Relaxed surfaces of LaAcTeO2 (Cmcm)

Miller indices refer to the conventional cell with roughly a = 5.9 Å, b = 13.3 Å, c = 5.9 Å. A slab's termination, or an adsorbate's site, needn't be the most stable one. Unless it was free, the lattice is the bulk crystal's, which may come from another functional.

A (010) slab (4 Ac, 4 La, 8 O and 4 Te atoms), relaxed in r2SCAN+rVV10:
20
Lattice="5.9103 0 0 0 5.9159 0 0 0 29.0899" pbc="T T F"
Te 4.433 0 8.224
Ac 1.478 0 9.937
La 4.433 2.958 10.065
O 0.037 1.543 11.225
O 2.918 1.543 11.225
O 0.037 4.373 11.225
O 2.918 4.373 11.225
Ac 4.433 0 12.443
La 1.478 2.958 12.455
Te 1.478 0 14.535
Te 4.433 2.958 14.555
La 4.433 0 16.635
Ac 1.478 2.958 16.647
O 2.992 1.415 17.865
O 5.873 1.415 17.865
O 2.992 4.501 17.865
O 5.873 4.501 17.865
La 1.478 0 19.024
Ac 4.433 2.958 19.153
Te 1.478 2.958 20.866

A (010) slab (4 Ac, 4 La, 8 O and 4 Te atoms), relaxed in r2SCAN+rVV10 with the first 8 atoms held:
20
Lattice="5.9103 0 0 0 5.9159 0 0 0 27.0884" pbc="T T F"
O 0 1.45 11.237
O 2.955 1.45 11.237
O 0 4.466 11.237
O 2.955 4.466 11.237
La 1.478 0 12.397
Ac 4.433 2.958 12.533
Te 4.433 0 14.575
Te 1.478 2.958 14.555
Te 1.478 0 7.932
Te 4.433 2.958 7.942
Ac 1.478 2.958 9.851
La 4.433 0 9.993
Ac 1.478 0 16.469
La 4.433 2.958 16.602
O 2.966 1.501 17.867
O 5.899 1.501 17.867
O 2.966 4.415 17.867
O 5.899 4.415 17.867
La 1.478 2.958 18.909
Ac 4.433 0 19.088

A (131) slab (8 Ac, 8 La, 16 O and 8 Te atoms), relaxed in r2SCAN+rVV10:
40
Lattice="8.3624 0 0 -2.0846 9.1446 0 0 0 26.4799" pbc="T T F"
O 3.19 2.105 7.993
O 7.272 2.062 8.011
Ac 1.055 8.867 8.639
La 5.224 2.921 8.701
Ac 1.05 3.043 8.731
Te -1.056 6.047 8.692
Te 3.156 6.058 8.711
La 5.23 8.967 8.74
O 1.034 0.691 9.445
O 5.239 0.693 9.449
O 1.029 8.452 11.001
O 5.255 8.482 10.999
Ac 5.23 6.052 11.575
Te 3.126 3.121 11.66
Te 7.328 3.133 11.669
La 1.05 6.148 11.662
La 1.049 0.133 11.799
Ac 5.223 0.226 11.904
O -1.018 7.038 12.479
O 3.116 7.002 12.514
O 5.203 5.516 14.001
O 1.069 5.552 13.966
Ac 1.046 3.183 14.576
La 5.221 3.276 14.681
Te 3.144 0.288 14.82
Te 7.304 0.276 14.811
La 3.136 6.406 14.818
Ac -1.045 6.502 14.905
O 3.156 4.102 15.479
O 7.292 4.072 15.481
O 1.031 2.716 17.031
O 5.236 2.718 17.035
Ac 5.22 0.367 17.749
La 7.317 3.587 17.74
La 1.045 0.488 17.778
Ac 3.131 3.687 17.841
Te 1.029 6.496 17.769
Te 5.241 6.507 17.788
O 3.08 1.305 18.487
O 7.36 1.347 18.469

A (130) slab (6 Ac, 6 La, 12 O and 6 Te atoms), relaxed in r2SCAN+rVV10:
30
Lattice="5.9103 0 0 0 11.0921 0 0 0 24.7543" pbc="T T F"
Te 4.433 6.874 7.907
O 3.056 1.226 8.047
O 5.81 1.226 8.047
La 4.433 10.45 7.968
Ac 4.433 3.074 8.277
Ac 1.478 7.856 9.542
O 0.021 9.922 9.63
O 2.934 9.922 9.63
La 1.478 0.76 9.676
Te 1.478 4.306 9.784
La 4.433 5.675 11.441
Te 4.433 2.005 11.499
O 0.011 7.516 11.5
O 2.944 7.516 11.5
Ac 4.433 9.483 11.592
Ac 1.478 3.236 13.162
O 2.967 5.202 13.254
O 5.899 5.202 13.254
La 1.478 7.044 13.314
Te 1.478 10.714 13.255
Te 4.433 8.412 14.97
La 4.433 0.867 15.078
O 2.977 2.796 15.124
O 5.889 2.796 15.124
Ac 4.433 4.863 15.212
Ac 1.478 9.644 16.477
O 0.101 0.4 16.707
O 2.854 0.4 16.707
La 1.478 2.268 16.786
Te 1.478 5.845 16.847

A (031) slab (12 Ac, 12 La, 24 O and 12 Te atoms), relaxed in r2SCAN+rVV10:
60
Lattice="5.9159 0 0 0 22.1706 0 0 0 24.9692" pbc="T T F"
Ac 0 1.161 7.952
Te 0 15.74 7.993
Te 0 4.681 8.055
La 0 12.207 8.105
O 1.391 21.37 8.138
O 4.525 21.37 8.138
O 1.351 10.299 8.174
O 4.565 10.299 8.174
La 0 8.593 8.386
Ac 0 19.543 8.386
O 1.522 1.636 9.72
O 4.394 1.636 9.72
La 2.958 3.607 9.741
Ac 2.958 14.794 9.663
O 1.472 12.742 9.779
O 4.444 12.742 9.779
La 2.958 21.853 9.767
Te 2.958 7.215 9.888
Ac 2.958 10.734 9.949
Te 2.958 18.31 9.918
Ac 0 5.922 11.423
O 1.52 3.979 11.583
O 4.396 3.979 11.583
Te 0 9.54 11.626
La 0 13.26 11.628
O 1.461 15.104 11.599
O 4.454 15.104 11.599
La 0 16.976 11.565
Te 0 20.623 11.602
Ac 0 2.039 11.675
La 2.958 8.179 13.341
Te 2.958 11.899 13.343
Ac 2.958 19.401 13.294
Te 2.958 0.816 13.367
La 2.958 4.463 13.404
O 1.496 6.335 13.371
O 4.419 6.335 13.371
O 1.438 17.461 13.386
O 4.478 17.461 13.386
Ac 2.958 15.517 13.547
Ac 0 10.705 15.02
Te 0 3.129 15.052
Te 0 14.224 15.082
O 1.486 8.697 15.19
O 4.43 8.697 15.19
La 0 17.832 15.228
O 1.436 19.803 15.249
O 4.48 19.803 15.249
La 0 21.757 15.202
Ac 0 6.645 15.306
Ac 2.958 1.896 16.583
La 2.958 12.846 16.583
O 1.567 0.069 16.832
O 4.349 0.069 16.832
O 1.607 11.14 16.795
O 4.309 11.14 16.795
La 2.958 9.232 16.864
Te 2.958 16.758 16.914
Te 2.958 5.699 16.977
Ac 2.958 20.278 17.017
